Relaxed structures from a DFT study of the aqueous equilibrium [WF6(OH)]⁻ ⇌ [WOF6]²⁻ + H⁺

They can include metastable forms and fragments. Learned potentials proposed many of the starting structures.

A dissolved species (6 F, 1 H, 1 O and 1 W atoms, charge -1, singlet), relaxed in B3LYP-D4 in a continuum of water:
9
pbc="F F F"
W -0.232 0.156 0.047
F -1.845 -0.454 -0.781
F 0.343 -0.366 -1.735
F 1.521 0.979 -0.1
F -0.749 1.743 -0.915
F -1.264 -0.633 1.468
F -0.222 1.446 1.46
O 0.809 -1.343 0.517
H 1.638 -1.527 0.04

A dissolved species (6 F, 1 O and 1 W atoms, charge -2, singlet), relaxed in B3LYP-D4 in a continuum of water:
8
pbc="F F F"
W 0.054 -0.117 0
F 1.51 0.713 1.049
F -0.786 1.706 -0.002
F -0.447 -0.179 1.911
F -1.796 -0.799 0.133
F 1.363 0.655 -1.262
F -0.672 -0.293 -1.83
O 0.775 -1.686 0

A dissolved species with 12 outer waters (6 F, 24 H, 13 O and 1 W atoms, charge -2, singlet), relaxed in B3LYP-D4 in a continuum of water:
44
pbc="F F F"
W -0.783 -1.711 -0.416
F 0.163 0.083 -0.461
F -2.434 -0.59 -0.012
F -0.233 -1.199 1.437
F -1.534 -3.01 0.824
F -0.935 -0.96 -2.232
F -1.943 -2.886 -1.447
O 0.67 -2.559 -0.726
O -1.98 1.409 -3.207
H -1.692 0.505 -2.969
H -2.41 1.731 -2.376
O -3.857 1.229 -5.22
H -3.18 1.31 -4.505
H -3.657 1.955 -5.828
O -0.657 2.513 0.608
H -0.036 3.225 0.395
H -0.298 1.717 0.167
O 2.216 1.265 3.303
H 2.457 2.194 3.435
H 1.229 1.256 3.297
O 2.694 0.389 0.72
H 2.531 0.731 1.632
H 1.805 0.267 0.334
O -0.532 1.054 2.973
H -0.404 0.218 2.48
H -0.598 1.721 2.252
O 3.7 -2.089 1.061
H 3.37 -1.158 0.923
H 4.554 -1.995 1.509
O 1.596 -2.887 2.743
H 2.381 -2.669 2.192
H 0.888 -2.345 2.35
O -3.295 0.2 2.549
H -3.064 -0.124 1.658
H -2.451 0.569 2.874
O -3.062 2.015 -0.745
H -3.012 1.073 -0.488
H -2.289 2.401 -0.279
O 0.777 1.903 -2.592
H 0.74 1.218 -1.902
H -0.144 1.914 -2.925
O 3.939 -3.414 -1.365
H 3.884 -2.936 -0.504
H 4.887 -3.533 -1.518

A dissolved species with 12 outer waters (6 F, 24 H, 13 O and 1 W atoms, charge -2, singlet), relaxed in B3LYP-D4 in a continuum of water:
44
pbc="F F F"
W 0.576 0.459 0.421
F 1.478 -0.061 2.066
F 0.741 2.331 1.038
F -0.796 0.289 1.868
F -1.173 1.037 -0.298
F 2.515 0.521 0.079
F 0.875 1.198 -1.403
O 0.368 -1.164 -0.142
O 2.492 2.434 4.233
H 2.935 2.039 4.999
H 1.577 2.059 4.25
O -3.511 -0.385 1.734
H -2.569 -0.133 1.717
H -3.63 -0.947 0.938
O -1.447 -3.425 0.152
H -0.787 -2.706 0.139
H -2.294 -2.971 -0.069
O -0.183 -1.963 -2.815
H 0.081 -1.765 -1.895
H -0.415 -2.921 -2.789
O -2.404 -0.367 -2.332
H -2.015 0.153 -1.6
H -1.668 -0.967 -2.603
O 3.696 4.474 0.636
H 3.829 3.616 1.11
H 4.549 4.926 0.703
O 2.1 -0.373 -3.435
H 1.843 0.248 -2.73
H 1.38 -1.035 -3.41
O 3.982 2.055 1.933
H 3.495 1.444 1.349
H 3.424 2.136 2.743
O -0.882 -4.593 -2.278
H -1.124 -4.268 -1.373
H -1.718 -4.886 -2.671
O -3.701 -1.987 -0.57
H -3.337 -1.424 -1.301
H -4.516 -2.385 -0.912
O -0.067 1.398 4.313
H -0.307 0.994 3.454
H -0.727 2.094 4.452
O -0.861 1.89 -3.523
H -0.26 1.726 -2.772
H -1.544 1.205 -3.405
